Relaxed structures: Al0.0625Ga0.9375As0.4375Sb0.5625/In0.4375Al0.5625As0.875Sb0.125 on InP(001)

Each layer is strained to the substrate's lattice, and an alloy is one quasirandom cell.

Bulk In0.4375Al0.5625As0.875Sb0.125, strained in its (001) plane (9 Al, 14 As, 7 In and 2 Sb atoms), relaxed in r2SCAN+rVV10:
32
Lattice="8.3226 0 0 0 8.3226 0 0 0 11.8372" pbc="T T T"
In 4.147 0.002 0.647
Al 4.199 4.161 0.739
In 0.033 8.303 0.678
In 8.274 4.177 0.766
As 2.201 4.24 2.169
As 6.107 4.141 2.298
As 2.109 8.246 2.269
Sb 6.233 0.026 2.418
In 2.12 2.113 3.746
Al 2.223 6.215 3.654
Al 6.204 2.221 3.845
Al 6.101 6.111 3.755
Sb 0.017 6.129 5.113
As 8.237 2.209 5.21
As 4.151 6.226 5.242
As 4.25 2.094 5.321
In 8.259 0.062 6.71
Al 8.286 4.093 6.744
Al 4.188 4.168 6.66
Al 4.206 8.313 6.653
As 2.096 4.14 7.944
As 2.195 0.012 8.05
As 6.217 4.157 8.139
As 6.106 0.001 8.249
In 2.119 6.192 9.546
In 2.13 2.125 9.577
Al 6.199 2.112 9.587
Al 6.209 6.208 9.568
As 8.238 2.1 10.984
As 8.231 6.218 10.955
As 4.257 2.212 11.09
As 4.263 6.113 11.071

A superlattice of the two layers (15 Al, 31 As, 22 Ga, 11 In and 17 Sb atoms), relaxed in r2SCAN:
96
Lattice="8.3226 0 0 0 8.3226 0 0 0 35.5551" pbc="T T T"
Ga 4.13 4.213 0.73
Ga 4.092 8.283 0.739
Ga 0.091 0.067 0.812
Ga 0.023 4.082 0.848
As 2.118 0 2.242
Sb 6.203 4.186 2.329
Sb 6.226 8.309 2.262
Sb 2.116 4.16 2.367
Al 2.201 1.934 3.762
Ga 6.119 2.053 3.822
Ga 2.085 6.369 3.792
Ga 6.243 6.283 3.89
Sb 0.003 2.036 5.24
As 0.02 6.317 5.219
As 4.144 6.295 5.215
As 4.144 2.016 5.259
Ga 4.145 4.17 6.513
Ga 0.015 4.289 6.593
Ga 4.162 8.299 6.691
Ga 8.318 8.225 6.779
Sb 2.106 4.194 8.121
Sb 6.217 4.195 8.116
As 2.107 8.278 8.104
As 6.212 8.275 8.105
Ga 2.082 1.966 9.506
Ga 6.243 1.951 9.523
Ga 2.175 6.348 9.622
Ga 6.14 6.362 9.636
Sb 0.015 1.999 11.097
Sb 4.151 2.029 11.08
Sb 0.007 6.317 11.111
As 4.147 6.324 11.078
Ga 4.17 4.287 12.438
Ga 8.315 4.158 12.554
Ga 4.085 8.224 12.641
Ga 0.107 8.319 12.793
Sb 2.121 4.183 14.034
Sb 6.205 4.197 14.08
As 2.152 8.274 14.187
Sb 6.2 8.299 14.192
Al 2.215 2.02 15.536
Ga 2.107 6.257 15.643
Ga 6.1 2.119 15.659
Ga 6.232 6.215 15.749
Sb 0.028 2.096 17.005
As 0.032 6.22 17.02
As 4.107 2.198 17.085
As 4.144 6.143 17.09
In 4.111 0.011 18.534
Al 4.14 4.17 18.585
In 0.012 4.248 18.737
In 0.083 8.228 18.663
As 6.08 4.156 20.14
As 2.238 4.257 20.134
As 2.145 8.236 20.242
Sb 6.21 0.022 20.295
Al 6.074 6.107 21.635
Al 2.253 6.217 21.612
In 2.125 2.116 21.677
Al 6.197 2.235 21.706
Sb 8.32 6.125 22.993
As 8.219 2.215 23.094
As 4.269 2.098 23.22
As 4.172 6.226 23.176
Al 4.216 -0.001 24.557
In 8.248 0.062 24.59
Al 8.277 4.096 24.63
Al 4.195 4.162 24.565
As 2.092 4.14 25.827
As 2.19 0.016 25.934
As 6.219 4.156 26.03
As 6.109 0.004 26.145
In 2.123 6.191 27.431
Al 6.207 6.206 27.448
In 2.131 2.128 27.464
Al 6.198 2.116 27.469
As 8.225 6.213 28.826
As 8.23 2.103 28.852
As 4.264 2.22 28.977
As 4.272 6.103 28.957
In 4.157 0 30.352
In 0.016 8.305 30.368
Al 4.217 4.16 30.48
In 8.256 4.172 30.469
As 2.18 4.233 31.851
As 2.096 8.248 31.931
Sb 6.237 0.029 32.133
As 6.13 4.132 32.066
Al 2.177 6.217 33.297
In 2.1 2.106 33.409
Al 6.129 6.131 33.491
Al 6.222 2.19 33.605
Sb 0.049 6.207 34.875
As 4.095 6.236 34.851
As 4.199 2.098 34.992
As 8.285 2.104 34.965
